Relaxed surfaces of Ba6Ti4O15 (P4/nmm)

Miller indices refer to the conventional cell with roughly a = 5.6 Å, c = 22.5 Å. A slab's termination, or an adsorbate's site, needn't be the most stable one. Unless it was free, the lattice is the bulk crystal's, which may come from another functional.

A (212) slab (60 Ba, 150 O and 40 Ti atoms), relaxed in r2SCAN+rVV10 with the first 100 atoms held:
250
Lattice="12.5308 0 0 2.5062 23.0327 0 0 0 28.9349" pbc="T T F"
O 1.254 6.959 12.114
O 7.522 6.96 12.119
Ba 10.651 21.33 12.124
O 4.386 21.509 12.084
Ti 13.157 15.35 12.173
Ba 3.133 9.091 12.285
O 9.398 9.135 12.275
O 11.904 2.487 12.474
O 5.012 11.181 12.461
O 11.277 11.181 12.461
Ti 4.386 19.443 12.545
Ba 5.639 2.091 12.562
O 13.157 13.229 12.646
Ba 6.892 13.289 12.633
O 11.904 1.058 12.792
Ti 9.398 7.001 12.751
O 2.506 15.397 12.805
O 8.771 15.397 12.805
Ba 10.651 17.486 12.981
O 4.386 17.572 12.962
Ba 3.133 5.248 13.142
Ti 13.157 11.401 13.054
O 6.269 19.618 13.149
O 12.532 19.617 13.144
O 9.398 5.197 13.153
O 5.011 7.233 13.345
O 11.274 7.232 13.34
Ba 14.41 21.603 13.347
O 8.145 21.654 13.336
Ti 4.386 15.45 13.435
O 13.157 9.278 13.527
Ba 6.892 9.364 13.508
O 3.133 2.76 13.697
O 2.507 11.454 13.684
O 8.772 11.454 13.683
Ti 8.145 19.849 13.738
O 4.386 13.621 13.843
Ba 9.398 1.726 13.927
Ti 13.157 7.407 13.944
Ba 10.651 13.562 13.856
O 3.133 1.331 14.015
O 6.266 15.669 14.028
O 12.531 15.669 14.027
O 8.145 17.715 14.214
Ba 14.41 17.759 14.204
Ti 4.386 11.5 14.315
O 0.627 5.341 14.405
Ba 6.892 5.521 14.365
O 3.758 19.891 14.374
O 10.021 19.89 14.369
O 11.904 22.055 14.53
O 2.51 7.506 14.566
O 8.773 7.504 14.561
Ti 8.145 15.895 14.619
Ba 5.639 21.875 14.57
Ba 10.651 9.637 14.731
O 4.386 9.681 14.721
O 6.892 3.032 14.92
O 6.265 11.726 14.907
O 12.531 11.727 14.908
Ba 0.627 2.637 15.008
Ti 11.904 19.989 14.991
Ba 1.88 13.834 15.079
O 8.145 13.775 15.092
O 6.892 1.603 15.238
Ti 4.386 7.546 15.197
O 3.759 15.942 15.252
O 10.024 15.942 15.251
Ba 5.639 18.032 15.427
O 11.904 18.118 15.408
Ti 8.145 11.946 15.5
O 4.386 5.742 15.599
Ba 10.651 5.793 15.588
O 7.52 20.162 15.59
O 13.788 20.163 15.595
O 6.262 7.778 15.786
O 12.53 7.779 15.791
Ba 9.398 22.148 15.793
O 3.133 22.199 15.782
Ti 11.904 15.995 15.881
O 8.145 9.824 15.973
Ba 1.88 9.909 15.954
O 10.651 3.305 16.143
O 3.759 11.999 16.13
O 10.025 11.999 16.13
Ti 3.133 20.395 16.184
Ba 5.639 14.107 16.302
O 11.904 14.167 16.289
Ba 4.386 2.272 16.373
Ti 8.145 7.952 16.39
O 10.651 1.876 16.461
O 7.519 16.215 16.473
O 13.784 16.215 16.474
O 3.133 18.26 16.66
Ba 9.398 18.304 16.65
Ba 1.88 6.066 16.811
Ti 11.904 12.046 16.762
O 5.008 20.436 16.815
O 11.276 20.437 16.82
O 8.145 5.886 16.851
O 13.772 15.21 7.633
O 9.686 6.799 8.217
O 3.952 18.527 8.273
Ba 11.895 20.656 8.436
O 9.074 0.092 8.619
O 2.755 6.141 8.582
O 5.626 20.59 8.649
Ba 4.322 8.267 8.652
O 1.557 12.318 8.659
Ti 2.054 14.16 8.695
O 10.511 18.609 8.711
O 6.394 10.253 8.854
Ti 5.56 18.833 8.934
Ba 8.197 12.467 8.991
Ba 11.885 16.497 9.031
O 1.675 9.073 9.102
O 3.85 14.484 9.058
Ba 6.832 0.414 9.237
O 10.063 14.465 9.233
Ti 10.759 5.967 9.282
O 5.646 16.566 9.325
O 7.53 18.712 9.308
Ba 4.375 4.42 9.465
Ti 2.046 10.716 9.53
O 10.425 4.217 9.624
O 13.46 18.71 9.562
Ba 3.178 21 9.554
O 6.175 6.419 9.669
O 12.553 6.43 9.653
Ba 8.205 8.453 9.728
O 0.328 0.4 9.753
Ti 5.599 14.852 9.844
O 9.491 20.846 9.781
O 3.795 10.639 9.933
Ti 9.197 18.934 9.89
Ba 10.652 1.47 9.985
O 9.99 10.684 10.026
O 4.611 1.986 10.136
Ti 1.87 6.22 10.124
O 5.764 12.725 10.093
Ba 11.789 12.753 10.223
Ba 3.096 17.022 10.249
O 13.842 14.726 10.319
O 7.501 14.786 10.255
Ti 5.776 10.828 10.431
O 9.489 16.934 10.575
O 4.496 0.64 10.677
O 2.006 4.523 10.721
Ba 8.064 4.714 10.72
O 5.043 19.029 10.748
Ti 9.372 15.047 10.799
O 12.939 20.967 10.847
O 10.05 6.697 10.897
O 3.699 6.806 10.898
Ba 6.861 21.125 10.907
O 5.622 8.768 11.024
Ba 11.945 8.782 11.009
O 1.229 10.912 11.182
O 7.525 10.912 11.22
O 8.049 2.229 11.288
Ti 13.345 19.228 11.28
Ba 1.885 1.336 11.39
Ti 5.599 6.859 11.405
O 9.363 13.009 11.404
Ba 3.256 13.005 11.496
O 4.997 15.123 11.553
O 11.376 15.083 11.567
O 7.977 0.84 11.742
Ba 6.932 17.231 11.731
O 13.12 17.18 11.736
Ti 9.403 10.979 11.773
O 2.547 19.367 11.82
O 5.576 4.85 11.865
O 8.843 19.286 11.899
Ba 11.981 4.918 12.002
Ba 13.08 22.478 16.933
O 3.688 8.109 17.036
O 9.984 8.029 17.115
O 6.955 22.546 17.069
O 2.047 3.523 17.193
Ba 5.599 10.165 17.204
O 11.941 10.216 17.199
Ti 3.128 16.417 17.162
O 7.534 12.273 17.382
O 13.686 12.312 17.368
Ba 9.275 14.391 17.439
Ba 8.139 3.027 17.545
O 3.167 14.387 17.531
Ti 6.932 20.537 17.53
O 1.976 2.134 17.647
Ti 11.717 8.168 17.655
O 5.005 16.483 17.715
O 11.302 16.484 17.753
O 6.909 18.628 17.911
Ba 13.117 18.614 17.926
Ba 5.67 6.27 18.027
O 8.831 20.59 18.037
O 2.481 20.699 18.038
O 12.123 6.429 18.088
Ti 3.159 12.349 18.136
O 7.487 8.366 18.187
Ba 4.467 22.682 18.215
O 10.525 22.873 18.214
O 5.528 3.723 18.258
O 3.042 10.462 18.359
Ti 6.755 16.568 18.504
O 11.22 12.669 18.616
Ba 9.435 10.374 18.686
O 5.03 12.61 18.68
Ba 13.273 14.643 18.712
O 5.414 2.377 18.799
O 6.767 14.671 18.842
Ti 10.661 21.175 18.811
O 2.541 16.711 18.909
Ba 11.903 2.893 18.95
Ti 3.334 8.462 19.045
O 8.736 16.757 19.002
Ti 6.932 12.544 19.091
O 9.696 3.963 19.182
O 3.039 6.55 19.153
Ba 4.325 18.943 19.207
O 12.13 0.146 19.311
O 6.356 20.977 19.266
O 12.509 20.966 19.282
Ba 9.353 6.395 19.381
O 11.601 8.686 19.373
Ti 10.485 16.68 19.405
Ba 8.156 22.975 19.47
O 5.001 8.684 19.626
O 6.885 10.829 19.61
Ba 3.192 3.949 19.698
O 2.468 12.931 19.702
Ti 14.303 21.429 19.653
O 10.856 18.323 19.833
Ba 13.177 10.899 19.904
O 8.681 12.911 19.877
Ba 4.334 14.929 19.944
Ti 6.971 8.562 20.001
O 6.137 17.143 20.081
O 2.02 8.787 20.224
Ti 10.477 13.236 20.24
O 0.951 4.271 20.316
O 6.905 6.806 20.286
O 10.973 15.078 20.276
Ba 8.209 19.129 20.283
O 9.776 21.255 20.353
Ba 13.167 6.74 20.499
O 8.579 8.869 20.662
O 2.845 20.597 20.718
O 11.29 12.185 21.302

A (001) slab (12 Ba, 30 O and 8 Ti atoms), relaxed in r2SCAN+rVV10 with the first 26 atoms held:
50
Lattice="5.604 0 0 0 5.604 0 0 0 35.9155" pbc="T T F"
Ti 4.203 4.203 13.71
Ti 1.401 1.401 13.846
O 2.805 2.805 13.807
O 5.601 2.805 13.807
O 2.805 5.601 13.807
O 5.601 5.601 13.807
O 1.401 1.401 15.763
Ba 4.203 1.401 15.851
Ba 1.401 4.203 15.851
O 4.203 4.203 15.896
Ti 4.203 4.203 17.761
O 0 0 17.853
O 2.802 0 17.853
Ti 1.401 1.401 17.938
O 0 2.802 17.853
O 2.802 2.802 17.853
O 1.401 1.401 19.811
Ba 4.203 1.401 19.872
Ba 1.401 4.203 19.872
O 4.203 4.203 19.934
Ti 4.203 4.203 21.807
O 0 0 21.892
O 2.802 0 21.892
O 0 2.802 21.892
O 2.802 2.802 21.892
Ti 1.401 1.401 21.984
O 4.203 1.401 7.925
O 1.401 4.203 7.925
Ba 4.203 4.203 8.698
Ba 1.401 1.401 8.9
O 4.203 1.401 9.404
O 1.401 4.203 9.404
O 1.401 1.401 11.777
O 4.203 4.203 11.826
Ba 4.203 1.401 11.927
Ba 1.401 4.203 11.927
O 1.401 1.401 23.856
Ba 4.203 1.401 23.884
Ba 1.401 4.203 23.884
O 4.203 4.203 23.959
O 0.011 0.011 25.947
O 2.791 0.011 25.947
O 0.011 2.791 25.947
O 2.791 2.791 25.947
Ti 4.203 4.203 25.921
Ti 1.401 1.401 26.021
Ba 4.203 1.401 27.838
Ba 1.401 4.203 27.838
O 1.401 1.401 27.895
O 4.203 4.203 27.865

A (211) slab (60 Ba, 150 O and 40 Ti atoms), relaxed in r2SCAN+rVV10 with the first 102 atoms held:
250
Lattice="12.5308 0 0 -5.0123 22.6199 0 0 0 29.5951" pbc="T T F"
Ti -3.133 18.202 12.262
Ti 5.639 6.084 12.352
O 1.253 10.136 12.53
O 7.519 10.136 12.531
Ba 3.133 16.209 12.484
O -3.133 16.296 12.474
O 5.639 3.981 12.586
Ba -0.627 4.164 12.566
Ti -3.133 14.135 12.715
O 11.904 1.63 12.848
Ba 5.639 1.227 12.893
Ba 3.133 12.212 12.93
O 9.398 12.273 12.923
O -1.249 18.31 12.881
O 5.014 18.309 12.876
O 11.904 0.175 13.011
O 1.254 6.115 12.975
O 7.522 6.115 12.98
Ti 9.398 10.114 13.163
O -1.253 14.289 13.329
O 5.013 14.289 13.328
O 0.627 20.313 13.287
Ba 6.892 20.261 13.293
Ba 3.133 8.216 13.375
O 9.398 8.261 13.37
Ti 0.627 18.476 13.492
Ti 9.398 6.088 13.612
O 0.627 16.303 13.734
Ba 6.892 16.348 13.729
Ba 3.133 4.302 13.811
O 9.398 4.25 13.817
O -1.254 10.274 13.776
O 5.012 10.275 13.777
Ti 0.627 14.45 13.941
O 3.133 1.769 14.094
O -3.761 18.449 14.129
O 2.502 18.448 14.124
Ba 9.398 0.717 14.211
O -1.257 6.254 14.223
O 5.011 6.254 14.228
O 0.627 12.29 14.182
Ba 6.892 12.351 14.175
O 3.133 0.314 14.256
Ti 0.627 10.429 14.389
Ba -1.88 20.4 14.538
O 4.386 20.583 14.518
O 0.627 8.267 14.63
Ba 6.892 8.355 14.62
O 2.506 14.428 14.574
O 8.771 14.428 14.574
Ti 0.627 6.362 14.843
Ti 4.386 18.479 14.753
O 2.507 10.413 15.022
O 8.772 10.413 15.021
Ba -1.88 16.486 14.975
O 4.386 16.574 14.965
O 0.627 4.258 15.077
Ba 6.892 4.441 15.057
Ti 4.386 14.413 15.206
O 6.892 1.908 15.339
Ba 0.627 1.505 15.384
Ba -1.88 12.49 15.42
O 4.386 12.551 15.413
O 0.001 18.587 15.367
O 6.269 18.588 15.372
O 6.892 0.452 15.501
O 2.51 6.393 15.471
O 8.773 6.392 15.466
Ti 4.386 10.391 15.654
O 0 14.567 15.819
O 6.266 14.567 15.819
Ba 1.88 20.539 15.784
O -4.386 20.591 15.778
Ba -1.88 8.494 15.866
O 4.386 8.538 15.861
Ti 8.145 18.754 15.983
Ti 4.386 6.365 16.103
Ba 1.88 16.625 16.22
O 8.145 16.581 16.225
O 4.386 4.528 16.308
Ba 10.651 4.58 16.302
O 0 10.552 16.267
O 6.265 10.552 16.267
Ti 8.145 14.728 16.432
O 10.651 2.047 16.584
O -2.51 18.726 16.615
O 3.758 18.727 16.62
O 10.651 0.591 16.747
Ba 4.386 0.994 16.702
O -0.001 6.532 16.719
O 6.262 6.531 16.714
Ba 1.88 12.629 16.666
O 8.145 12.568 16.672
Ti 8.145 10.706 16.88
Ba 5.639 20.678 17.029
O -0.627 20.861 17.009
O 8.145 8.545 17.121
Ba 1.88 8.633 17.111
O -2.507 14.706 17.064
O 3.759 14.706 17.065
Ti -0.627 18.757 17.243
Ti 8.145 6.64 17.333
O -3.481 17.787 7.869
O 9.502 13.375 8.223
Ba 4.358 19.825 8.398
O -1.765 19.752 8.483
O 9.857 10.473 8.562
Ti -1.884 17.959 8.614
O -1.793 15.902 8.725
O 4.053 22.145 8.781
O 2.778 9.739 8.897
Ba 4.468 15.814 8.872
Ti -1.731 14.138 9.046
O 0.126 17.835 9.062
O 6.152 17.862 9.147
Ba 4.394 11.711 9.248
O 2.747 5.668 9.364
O 10.327 7.634 9.378
O 0.108 13.75 9.438
Ba 1.809 22.557 9.395
O 9.998 4.442 9.497
O 1.964 19.825 9.525
Ba -4.324 19.97 9.472
Ba 4.309 7.745 9.621
Ti -1.758 9.471 9.562
O 6.217 13.898 9.587
O 1.96 15.912 9.817
Ba 8.129 16.006 9.76
Ti 1.757 17.968 9.888
O -4.589 22.411 9.943
Ti 10.773 5.917 9.988
O 0.008 9.889 9.959
Ba 4.368 3.909 10.145
O 6.229 9.879 10.066
Ba 8.234 11.936 10.092
O 3.711 17.938 10.23
Ti 1.783 13.899 10.319
Ba 10.662 0.411 10.42
Ti 1.893 9.791 10.42
O 1.978 12.046 10.369
O -2.448 17.981 10.415
O 4.599 1.398 10.476
O -0.018 5.771 10.482
O 6.27 5.818 10.559
O 3.71 14.02 10.596
O 5.586 20.036 10.745
O -2.42 14.009 10.811
Ba -0.701 20.085 10.817
Ti 1.911 5.751 10.923
O 1.943 7.971 10.856
Ba 7.997 7.956 10.864
Ti 5.708 18.143 10.91
O -0.524 22.616 10.867
O 10.022 9.94 11.233
O 5.613 16.036 11.198
Ba 8.1 4.053 11.289
O 3.795 10.039 11.309
Ba -0.65 16.121 11.269
O 1.994 3.936 11.377
Ti 5.755 14.072 11.361
Ba 1.91 0.75 11.6
O 8.101 1.49 11.598
O 5.635 12.1 11.633
O 1.239 18.115 11.633
O 7.515 18.134 11.565
O 9.993 6.03 11.693
Ba -0.572 11.993 11.655
O 3.801 6.006 11.777
Ti 5.635 10.097 11.813
O 8.021 0.058 11.911
O 1.23 14.151 12.042
O 7.566 14.162 12.015
O -3.132 20.132 12.004
O 5.65 8.058 12.122
Ba 3.195 20.121 12.087
Ba -0.462 8.067 12.198
Ba 5.474 16.774 17.397
Ba 1.817 4.72 17.508
O -0.638 16.783 17.473
O 8.145 4.709 17.591
O 3.782 10.69 17.553
O 9.977 10.68 17.58
O 2.004 2.163 17.684
Ti -0.622 14.744 17.782
O 1.212 18.836 17.818
Ba 5.584 12.848 17.94
O 7.55 18.812 17.902
O 1.924 0.731 17.997
Ba 8.115 1.471 17.995
O 3.773 6.727 17.962
O 10.028 6.707 18.031
O -0.623 12.741 17.962
Ti -0.742 10.77 18.234
O 3.018 20.905 18.219
Ba 5.663 8.72 18.326
O 1.217 14.803 18.286
Ba -3.087 20.788 18.306
O -0.601 8.806 18.397
O 7.521 14.901 18.362
O 5.536 2.226 18.728
Ti -0.696 6.699 18.685
Ba -2.984 16.885 18.731
O 3.069 16.871 18.739
Ti 3.101 19.091 18.672
O -0.574 4.805 18.85
Ba 5.713 4.756 18.778
O 7.433 10.832 18.784
O 1.302 10.821 18.999
O -1.258 19.023 19.037
O 5.426 0.824 19.119
O 5.03 19.071 19.113
Ba 11.894 1.81 19.175
O 7.46 6.86 19.18
O 3.035 12.795 19.226
Ti 3.12 15.051 19.175
Ti 3.229 10.943 19.276
O 1.301 6.904 19.365
Ba 9.309 12.905 19.503
O -1.217 14.962 19.529
Ba 0.644 20.932 19.45
O 5.004 14.953 19.636
Ti 6.77 18.925 19.607
O 9.601 2.43 19.653
Ti 3.255 6.873 19.707
Ba 9.414 8.835 19.835
O 3.053 8.929 19.778
O -1.204 10.943 20.009
Ti 6.77 15.371 20.033
Ba 0.704 17.096 19.975
Ba 9.336 4.872 20.123
O 3.048 5.016 20.07
O 7.545 20.399 20.098
Ba 3.203 2.285 20.2
O 4.905 11.091 20.157
O 7.216 17.208 20.217
O 2.265 19.173 20.231
Ba 0.618 13.13 20.347
O -1.139 6.979 20.448
O 4.886 7.006 20.533
Ti 6.743 10.703 20.549
Ba 0.544 9.027 20.723
O 2.234 15.102 20.698
O 0.96 2.696 20.814
O 6.805 8.939 20.87
Ti 6.896 6.882 20.981
O 7.687 14.368 21.033
O 6.778 5.089 21.112
Ba 0.654 5.016 21.197
O 8.041 11.466 21.372
O 8.493 7.054 21.726

A (211) slab (60 Ba, 150 O and 40 Ti atoms), relaxed in r2SCAN+rVV10 with the first 94 atoms held:
250
Lattice="12.5308 0 0 -5.0123 22.6199 0 0 0 28.1637" pbc="T T F"
O 0 10.552 11.815
O 6.265 10.552 11.815
O 4.386 4.528 11.856
Ba 10.651 4.58 11.85
Ti 8.145 14.728 11.98
O 10.651 2.047 12.133
Ba 1.88 12.629 12.214
O 8.145 12.568 12.221
O -2.51 18.726 12.163
O 3.758 18.727 12.168
O 10.651 0.591 12.295
Ba 4.386 0.994 12.25
O -0.001 6.532 12.267
O 6.262 6.531 12.262
Ti 8.145 10.706 12.428
O -2.507 14.706 12.613
O 3.759 14.706 12.613
Ba 5.639 20.678 12.577
O -0.627 20.861 12.557
O 8.145 8.545 12.669
Ba 1.88 8.633 12.659
Ti -0.627 18.757 12.791
Ti 8.145 6.64 12.881
Ba 5.639 16.764 13.014
O -0.627 16.852 13.004
O 8.145 4.536 13.116
Ba 1.88 4.719 13.096
O 3.759 10.691 13.06
O 10.025 10.691 13.06
Ti -0.627 14.69 13.245
Ba 8.145 1.783 13.423
O 1.88 2.185 13.378
O 1.257 18.865 13.411
O 7.52 18.865 13.406
O 1.88 0.73 13.54
O 3.761 6.67 13.505
O 10.029 6.671 13.51
O -0.627 12.828 13.452
Ba 5.639 12.768 13.459
Ti -0.627 10.669 13.693
Ba -3.133 20.817 13.823
O 3.133 20.869 13.817
O -0.627 8.816 13.9
Ba 5.639 8.771 13.905
O 1.254 14.845 13.858
O 7.519 14.844 13.858
Ti 3.133 19.031 14.022
Ti -0.627 6.643 14.142
O -0.627 4.806 14.347
Ba 5.639 4.858 14.341
O 1.253 10.83 14.305
O 7.518 10.83 14.306
Ba -3.133 16.903 14.259
O 3.133 16.858 14.264
Ti 3.133 15.005 14.471
O 5.639 2.324 14.623
Ba 11.904 1.272 14.741
O 3.133 12.846 14.711
Ba 9.398 12.907 14.705
O -1.254 19.004 14.659
O 5.008 19.004 14.654
O 5.639 0.869 14.786
O 1.249 6.809 14.753
O 7.517 6.81 14.758
Ti 3.133 10.984 14.919
O 6.892 21.138 15.048
O -1.253 14.983 15.104
O 5.012 14.983 15.103
Ba 0.627 20.955 15.068
O 3.133 8.823 15.16
Ba 9.398 8.91 15.15
Ti 6.892 19.035 15.282
Ti 3.133 6.917 15.372
Ba 0.627 17.042 15.504
O 6.892 17.129 15.495
O 3.133 4.814 15.607
Ba 9.398 4.997 15.586
O -1.253 10.969 15.55
O 5.013 10.969 15.551
Ti 6.892 14.968 15.736
Ba 3.133 2.06 15.914
O 9.398 2.463 15.869
Ba 0.627 13.045 15.95
O 6.892 13.106 15.943
O -3.755 19.143 15.902
O 2.507 19.142 15.897
O 9.398 1.008 16.031
O -1.252 6.948 15.995
O 5.016 6.948 16.001
Ti 6.892 10.947 16.184
O 2.506 15.122 16.348
O 8.772 15.122 16.349
O -1.88 21.146 16.308
Ba 4.386 21.094 16.313
O 4.534 6.258 7.062
O 8.635 15.017 7.468
Ba -0.287 4.061 8.146
Ti 5.689 5.529 8.088
O 7.785 9.963 8.098
O 1.517 10.112 8.157
Ba 3.202 16.287 8.153
O 7.526 6.014 8.313
O -0.725 18.5 8.307
O 5.487 3.706 8.382
O 9.347 12.12 8.418
Ti -2.953 13.957 8.447
Ba 3.137 12.108 8.505
O 5.158 18.246 8.502
O 1.271 5.959 8.634
Ba 3.087 8.128 8.637
Ba 5.439 0.933 8.813
Ti 9.347 10.223 8.783
O -1.18 14.331 8.817
Ba 6.866 20.198 8.829
O 11.628 1.625 8.87
O 9.602 8.133 8.927
O 5.002 14.3 8.877
O 11.848 0.168 8.965
O 10.366 5.151 9.099
Ti 9.12 6.44 9.135
O 0.853 16.077 9.096
O 0.638 20.833 9.107
Ba 6.98 16.25 9.15
Ti 0.688 18.99 9.151
O -1.206 10.266 9.271
O 4.881 10.266 9.351
Ba 3.134 4.25 9.525
O 2.55 18.486 9.485
Ti 0.588 10.376 9.64
Ba 6.804 12.255 9.597
O 0.728 12.365 9.604
Ti 0.58 14.367 9.622
O 5.073 6.202 9.729
O -3.834 18.463 9.693
Ba 9.512 0.55 9.9
O 3.228 1.761 9.946
O 3.176 0.301 10.011
Ba 6.767 8.518 10.043
O 2.551 14.32 9.962
O 0.643 8.208 10.148
O 8.809 14.364 10.099
Ti 4.425 18.6 10.123
Ba -1.963 20.383 10.07
O 4.543 20.549 10.088
Ba -1.774 16.659 10.225
Ti 0.848 6.396 10.363
O 4.351 16.469 10.463
O 0.51 4.293 10.592
O 2.51 10.409 10.623
O 8.794 10.373 10.568
Ti 4.431 14.493 10.633
O 7.031 1.897 10.844
Ba 6.821 4.396 10.771
O 8.721 6.346 10.948
O 4.39 12.469 10.923
O 6.266 18.573 10.941
O 0.052 18.676 10.904
Ba 0.655 1.248 10.96
O 2.553 6.371 11.003
Ba -1.798 12.403 10.994
Ti 4.29 10.518 11.1
O 6.943 0.476 11.166
O 6.312 14.542 11.31
O 0.012 14.611 11.339
O -4.417 20.622 11.263
O 4.382 8.386 11.378
Ba -1.78 8.562 11.406
Ti 8.12 18.711 11.441
Ba 1.966 20.588 11.447
Ti 4.433 6.522 11.696
Ba 1.935 16.647 11.746
O 8.158 16.565 11.707
Ba 0.571 9.028 16.417
O 6.879 9.11 16.457
Ti -1.927 19.152 16.468
Ba 0.541 5.087 16.717
Ti 6.917 6.964 16.723
O 2.494 11.063 16.825
Ba 4.287 17.113 16.757
O -1.876 17.288 16.786
O 6.923 5.052 16.9
O 8.725 11.132 16.854
O 0.575 2.578 16.998
Ti -1.784 15.157 17.063
Ba 6.863 1.807 17.204
O 8.771 7.102 17.223
O -1.884 13.205 17.241
Ba 4.304 13.271 17.17
O -0.047 19.303 17.16
O 6.316 19.328 17.216
O 0.488 1.157 17.319
O 2.454 6.998 17.259
Ba -4.315 21.278 17.393
Ti -1.924 11.182 17.531
O -0.003 15.266 17.54
O 6.243 15.301 17.595
O 1.996 21.381 17.572
O -1.845 9.205 17.701
Ti 1.658 19.278 17.801
Ba 4.28 9.015 17.939
Ti 10.612 7.074 18.041
O 1.863 17.467 18.015
O 10.494 5.125 18.075
Ba 4.469 5.291 18.094
O 6.228 11.31 18.064
Ba 8.27 17.156 18.121
O 4.29 1.293 18.218
O 4.343 2.753 18.153
O -0.045 11.355 18.202
Ba 10.537 2.504 18.263
O -2.567 19.472 18.435
O 6.34 7.211 18.471
Ti 1.926 11.308 18.542
Ti 1.918 15.299 18.524
O 1.779 13.309 18.56
Ba 8.233 13.419 18.567
Ba -0.628 21.424 18.639
O -0.044 7.188 18.678
O -2.374 15.408 18.813
O 3.713 15.408 18.893
Ti 1.818 6.684 19.012
Ba 8.057 9.424 19.013
Ti 5.917 19.234 19.029
O 1.868 4.841 19.056
O 1.654 9.597 19.068
O 4.671 20.523 19.065
O 8.201 2.886 19.198
O 5.435 17.541 19.237
O 8.422 1.429 19.294
Ba 8.171 5.476 19.335
O 3.686 11.344 19.347
O -2.496 11.374 19.286
Ba 2.08 2.121 19.351
Ti 5.69 15.451 19.381
Ba -0.58 17.546 19.527
O 1.235 19.715 19.53
O 9.879 7.428 19.662
Ti 5.46 11.718 19.716
Ba -0.631 13.567 19.658
O 5.69 13.554 19.746
O -2.981 21.969 19.782
O 3.231 7.175 19.857
O 7.511 19.66 19.851
Ba -0.696 9.387 20.011
O 0.99 15.562 20.007
Ba 2.793 21.614 20.018
O 7.252 15.711 20.066
Ti -3.183 20.145 20.076
O 6.402 10.657 20.696
O -2.028 19.416 21.101

A (111) slab (36 Ba, 90 O and 24 Ti atoms), relaxed in r2SCAN+rVV10 with the first 54 atoms held:
150
Lattice="7.9252 0 0 3.9626 22.8272 0 0 0 27.5073" pbc="T T F"
Ba 7.925 20.786 11.746
Ba 1.981 9.694 11.802
Ba 5.944 9.694 11.802
Ba 3.963 21.429 11.859
O 3.963 11.683 12.152
O 7.925 11.683 12.154
O 7.925 1.331 12.34
O 3.963 1.46 12.363
Ba 5.944 13.654 12.5
Ba 9.906 13.654 12.5
Ti 3.963 3.281 12.684
O 1.985 3.377 12.701
O 5.94 3.377 12.701
Ti 7.925 3.415 12.708
O 3.963 15.668 12.851
O 7.925 15.666 12.859
O 7.925 5.303 13.04
O 3.963 5.434 13.063
Ba 5.944 17.532 13.184
Ba 9.906 17.532 13.184
Ti 3.963 7.27 13.387
O 1.982 7.361 13.403
O 5.943 7.361 13.403
Ti 7.925 7.445 13.418
O 5.944 20.043 13.627
O 9.906 20.043 13.627
O 7.925 9.29 13.743
O 3.963 9.41 13.764
O 5.944 21.485 13.881
O 9.906 21.485 13.881
O 1.981 11.339 14.104
Ti 3.963 11.255 14.089
O 5.944 11.339 14.104
Ti 7.925 11.43 14.12
Ba 1.981 1.168 14.323
Ba 5.944 1.168 14.323
O 7.925 13.266 14.444
O 3.963 13.397 14.467
O 3.963 3.034 14.648
O 7.925 3.032 14.656
Ti 3.963 15.285 14.8
O 5.948 15.323 14.807
O 9.902 15.323 14.807
Ti 7.925 15.419 14.823
Ba 1.981 5.046 15.007
Ba 5.944 5.046 15.007
O 7.925 17.24 15.144
O 3.963 17.369 15.167
O 3.963 7.017 15.354
O 7.925 7.017 15.355
Ba 3.963 20.098 15.648
Ba 1.981 9.006 15.705
Ba 5.944 9.006 15.705
Ba 7.925 20.742 15.762
Ba 1.966 10.504 7.975
O 3.836 12.452 8.295
O 8.035 12.458 8.299
Ba 7.931 22.4 8.33
O 7.881 2.348 8.487
O 3.937 2.112 8.613
Ba 5.927 14.196 8.608
Ba 9.906 14.312 8.691
O 1.971 4.158 8.77
O 5.827 4.156 8.766
Ti 4.01 3.973 8.911
Ti 8.015 4.049 8.859
O 3.971 16.366 8.935
O 7.915 16.408 8.957
O 3.923 6.182 9.149
O 7.883 6.182 9.1
O 1.896 8.186 9.254
Ba 5.932 18.167 9.399
Ba 9.915 18.176 9.42
O 5.908 8.102 9.471
Ti 4.057 7.937 9.587
Ti 7.937 7.934 9.577
O 6.224 20.756 9.632
O 9.647 20.76 9.646
O 3.886 10.036 9.724
O 7.933 10.047 9.732
Ti 3.988 11.911 10.038
Ti 7.868 11.899 10.035
O 9.897 12.008 10.201
O 5.934 12.086 10.191
O 6.146 22.121 10.182
O 9.705 22.127 10.191
Ba 1.917 1.853 10.401
Ba 6.035 1.864 10.382
O 3.967 14.084 10.513
O 7.907 14.103 10.512
O 3.954 3.788 10.742
O 7.929 3.791 10.721
Ti 3.971 15.981 10.802
Ti 7.912 15.955 10.799
O 5.948 16.027 10.88
O 9.896 16.022 10.876
Ba 1.99 5.736 11.052
Ba 5.96 5.714 11.058
O 3.961 18.004 11.157
O 7.922 18.103 11.2
O 3.936 7.738 11.413
O 7.953 7.7 11.398
O 3.935 11 16.109
O 7.952 10.962 16.095
O 3.966 0.597 16.308
O 7.926 0.696 16.351
Ba 5.928 12.986 16.449
Ba 9.898 12.964 16.456
O 1.991 2.678 16.631
O 5.94 2.673 16.627
Ti 3.976 2.745 16.708
Ti 7.916 2.719 16.705
O 3.959 14.909 16.786
O 7.933 14.912 16.766
O 3.981 4.597 16.995
O 7.921 4.616 16.994
Ba 5.853 16.836 17.125
Ba 9.971 16.847 17.106
O 5.954 6.614 17.316
O 1.991 6.692 17.306
O 6.145 19.4 17.316
O 9.704 19.407 17.326
Ti 4.019 6.801 17.473
Ti 7.9 6.789 17.47
O 3.955 8.653 17.775
O 8.001 8.664 17.784
Ti 3.95 10.766 17.931
Ti 7.831 10.763 17.92
O 6.204 20.768 17.861
O 9.627 20.771 17.875
O 5.98 10.598 18.037
Ba 1.973 0.524 18.087
Ba 5.956 0.533 18.108
O 2.067 10.514 18.253
O 4.004 12.518 18.407
O 7.965 12.518 18.358
O 3.972 2.292 18.55
O 7.917 2.335 18.572
Ti 3.873 14.651 18.648
Ti 7.878 14.727 18.596
O 6.061 14.544 18.742
O 9.917 14.542 18.738
Ba 1.981 4.388 18.817
Ba 5.961 4.504 18.899
O 7.951 16.588 18.895
O 4.007 16.352 19.021
O 3.853 6.242 19.208
O 8.052 6.248 19.212
Ba 7.92 19.127 19.178
Ba 1.997 8.196 19.532
